Relaxed structures from a DFT study of these cases:
- Pd (Fm-3m)
- pseudomorphic Pd on Re(0001)

They can include metastable forms and reference structures, such as a clean host or a free molecule. Learned potentials proposed many of the starting structures, and made any amorphous part.

Whole layers (PdRe8), relaxed in r2SCAN+rVV10 with the first 2 atoms held:
9
Lattice="2.7515 0 0 1.3758 2.3829 0 0 0 37.6" pbc="T T F"
Re 0 0 2
Re 2.752 1.589 4.226
Re 2.751 0 6.486
Re 2.75 1.589 8.675
Re 2.75 0.001 10.944
Re 2.749 1.59 13.129
Re 2.748 0.002 15.41
Re 2.748 1.591 17.556
Pd 2.747 0.003 19.757

Whole layers (PdRe8), relaxed in r2SCAN+rVV10 with the first 2 atoms held:
9
Lattice="2.7515 0 0 1.3758 2.3829 0 0 0 37.6" pbc="T T F"
Re 0 0 2
Re 2.752 1.589 4.226
Re 1.376 2.38 6.487
Re 2.752 1.583 8.675
Re 1.376 2.374 10.942
Re 2.752 1.577 13.13
Re 1.376 2.37 15.402
Re 2.752 1.574 17.571
Pd 1.376 0.779 19.81

Whole layers (PdRe8), relaxed in PBEsol with the first 2 atoms held:
9
Lattice="2.7509 0 0 1.3755 2.3824 0 0 0 37.5917" pbc="T T F"
Re 0 0 2
Re 2.751 1.588 4.225
Re 1.376 2.382 6.477
Re 2.752 1.588 8.665
Re 1.377 2.381 10.924
Re 2.753 1.587 13.111
Re 1.378 2.381 15.377
Re 2.754 1.587 17.528
Pd 1.378 2.381 19.712

Whole layers (PdRe8), relaxed in rev-vdW-DF2 with the first 2 atoms held:
9
Lattice="2.7676 0 0 1.3838 2.3968 0 0 0 37.82" pbc="T T F"
Re 0 0 2.012
Re 2.768 1.598 4.251
Re 0 0 6.517
Re 2.768 1.598 8.713
Re 0 0 10.988
Re 2.768 1.598 13.182
Re 0 0 15.466
Re 2.768 1.598 17.623
Pd 0 0 19.834

Whole layers (PdRe8), relaxed in RPBE with the first 2 atoms held:
9
Lattice="2.7849 0 0 1.3924 2.4118 0 0 0 38.0565" pbc="T T F"
Re 0 0 2.024
Re 2.785 1.608 4.278
Re 2.785 0 6.56
Re 2.784 1.609 8.773
Re 2.784 0.001 11.066
Re 2.783 1.609 13.276
Re 2.783 0.002 15.581
Re 2.783 1.61 17.75
Pd 2.784 0.001 19.993

Whole layers (Pd2Re8), relaxed in r2SCAN+rVV10 with the first 2 atoms held:
10
Lattice="2.7515 0 0 1.3758 2.3829 0 0 0 37.6" pbc="T T F"
Re 0 0 2
Re 2.752 1.589 4.226
Re 0 0 6.486
Re 2.752 1.588 8.678
Re 1.376 2.383 10.945
Re 2.752 1.588 13.137
Re 1.376 2.382 15.411
Re 2.752 1.588 17.563
Pd 1.376 2.382 19.737
Pd 1.376 0.794 22.025

Whole layers (Pd2Re8), relaxed in r2SCAN+rVV10 with the first 2 atoms held:
10
Lattice="2.7515 0 0 1.3758 2.3829 0 0 0 37.6" pbc="T T F"
Re 0 0 2
Re 2.752 1.589 4.226
Re 0 0 6.487
Re 2.752 1.588 8.677
Re 1.376 2.383 10.948
Re 2.751 1.588 13.135
Re 1.375 2.383 15.416
Re 2.751 1.588 17.563
Pd 4.126 2.383 19.741
Pd 2.75 1.588 22.037

Whole layers (Pd2Re8), relaxed in PBEsol with the first 2 atoms held:
10
Lattice="2.7509 0 0 1.3755 2.3824 0 0 0 37.5917" pbc="T T F"
Re 0 0 2
Re 2.751 1.588 4.225
Re 0 0 6.475
Re 2.751 1.587 8.668
Re 1.376 2.381 10.922
Re 2.752 1.586 13.117
Re 1.376 2.38 15.376
Re 2.752 1.586 17.534
Pd 1.376 2.38 19.696
Pd 1.376 0.791 21.963

Whole layers (Pd2Re8), relaxed in rev-vdW-DF2 with the first 2 atoms held:
10
Lattice="2.7676 0 0 1.3838 2.3968 0 0 0 37.82" pbc="T T F"
Re 0 0 2.012
Re 2.768 1.598 4.251
Re 0 0 6.516
Re 2.768 1.598 8.714
Re 0 0 10.986
Re 2.767 1.598 13.186
Re 2.767 0.001 15.464
Re 2.767 1.599 17.628
Pd 2.767 0.001 19.813
Pd 1.383 0.8 22.113

Whole layers (Pd2Re8), relaxed in RPBE with the first 2 atoms held:
10
Lattice="2.7849 0 0 1.3924 2.4118 0 0 0 38.0565" pbc="T T F"
Re 0 0 2.024
Re 2.785 1.608 4.278
Re 2.785 0 6.559
Re 2.784 1.609 8.776
Re 2.784 0.002 11.067
Re 2.784 1.611 13.284
Re 2.784 0.003 15.581
Re 2.784 1.611 17.758
Pd 2.784 0.004 19.971
Pd 1.391 0.808 22.326

Whole layers (Pd3Re8, net moment 0.6 μB), relaxed in r2SCAN+rVV10 with the first 2 atoms held:
11
Lattice="2.7515 0 0 1.3758 2.3829 0 0 0 37.6" pbc="T T F"
Re 0 0 2
Re 2.752 1.589 4.226
Re 0.002 0.001 6.486
Re 2.754 1.59 8.677
Re 0.004 0.002 10.943
Re 2.757 1.59 13.134
Re 0.008 0.002 15.406
Re 2.76 1.591 17.558
Pd 0.011 0.001 19.75
Pd 1.39 0.798 22.036
Pd 2.767 1.595 24.301

Whole layers (Pd3Re8, net moment 0.6 μB), relaxed in r2SCAN+rVV10 with the first 2 atoms held:
11
Lattice="2.7515 0 0 1.3758 2.3829 0 0 0 37.6" pbc="T T F"
Re 0 0 2
Re 2.752 1.589 4.226
Re 2.751 0.001 6.486
Re 2.751 1.59 8.677
Re 2.751 0.002 10.943
Re 2.751 1.592 13.134
Re 2.751 0.004 15.407
Re 2.751 1.593 17.559
Pd 2.751 0.004 19.749
Pd 1.375 0.8 22.039
Pd 2.75 0.006 24.316

Whole layers (Pd3Re8), relaxed in PBEsol with the first 2 atoms held:
11
Lattice="2.7509 0 0 1.3755 2.3824 0 0 0 37.5917" pbc="T T F"
Re 0 0 2
Re 2.751 1.588 4.225
Re 0.002 0 6.476
Re 2.754 1.588 8.667
Re 0.005 0 10.921
Re 2.757 1.588 13.115
Re 0.009 0 15.373
Re 2.761 1.588 17.531
Pd 0.013 0 19.709
Pd 1.395 0.794 21.98
Pd 2.774 1.588 24.224

Whole layers (Pd3Re8), relaxed in rev-vdW-DF2 with the first 2 atoms held:
11
Lattice="2.7676 0 0 1.3838 2.3968 0 0 0 37.82" pbc="T T F"
Re 0 0 2.012
Re 2.768 1.598 4.251
Re 0.001 0 6.516
Re 2.769 1.598 8.714
Re 0.002 0 10.985
Re 2.77 1.598 13.185
Re 0.004 0.001 15.461
Re 2.772 1.599 17.625
Pd 0.005 0.001 19.826
Pd 1.39 0.8 22.126
Pd 2.775 1.599 24.406

Whole layers (Pd3Re8), relaxed in RPBE with the first 2 atoms held:
11
Lattice="2.7849 0 0 1.3924 2.4118 0 0 0 38.0565" pbc="T T F"
Re 0 0 2.024
Re 2.785 1.608 4.278
Re 0.001 0 6.558
Re 2.786 1.608 8.774
Re 1.393 2.411 11.063
Re 2.784 1.607 13.279
Re 4.177 2.411 15.574
Re 2.784 1.608 17.751
Pd 2.785 0 19.981
Pd 1.393 0.804 22.336
Pd 2.786 1.608 24.671

Whole layers (PdRe8), relaxed in r2SCAN+rVV10 with the first 2 atoms held:
9
Lattice="2.7515 0 0 1.3758 2.3829 0 0 0 37.6" pbc="T T F"
Re 0 0 2
Re 2.752 1.589 4.226
Re 0 0 6.471
Re 2.752 1.589 8.698
Re 0 0 10.912
Re 2.752 1.589 13.191
Re 0 0 15.335
Pd 2.752 1.589 17.606
Re 0 0 19.823

Whole layers (PdRe8), relaxed in r2SCAN+rVV10 with the first 2 atoms held:
9
Lattice="2.7515 0 0 1.3758 2.3829 0 0 0 37.6" pbc="T T F"
Re 0 0 2
Re 2.752 1.589 4.226
Re 1.376 2.382 6.47
Re 2.752 1.587 8.7
Re 1.376 2.381 10.909
Re 2.752 1.587 13.192
Re 1.376 2.381 15.33
Pd 2.752 1.59 17.608
Re 1.376 0.792 19.832

Whole layers (PdRe8), relaxed in PBEsol with the first 2 atoms held:
9
Lattice="2.7509 0 0 1.3755 2.3824 0 0 0 37.5917" pbc="T T F"
Re 0 0 2
Re 2.751 1.588 4.225
Re 0 0 6.463
Re 2.751 1.588 8.684
Re 0 0 10.897
Re 2.751 1.588 13.163
Re 0 0 15.31
Pd 2.751 1.588 17.57
Re 0 0 19.773

Whole layers (PdRe8), relaxed in rev-vdW-DF2 with the first 2 atoms held:
9
Lattice="2.7676 0 0 1.3838 2.3968 0 0 0 37.82" pbc="T T F"
Re 0 0 2.012
Re 2.768 1.598 4.251
Re 0 0 6.5
Re 2.768 1.598 8.735
Re 0 0 10.956
Re 2.768 1.598 13.239
Re 0 0 15.394
Pd 2.768 1.598 17.677
Re 0 0 19.902

Whole layers (PdRe8), relaxed in RPBE with the first 2 atoms held:
9
Lattice="2.7849 0 0 1.3924 2.4118 0 0 0 38.0565" pbc="T T F"
Re 0 0 2.024
Re 2.785 1.608 4.278
Re 0 0 6.544
Re 2.785 1.608 8.796
Re 2.784 0 11.033
Re 2.784 1.608 13.336
Re 2.784 0.001 15.503
Pd 2.784 1.609 17.819
Re 2.784 0.001 20.07
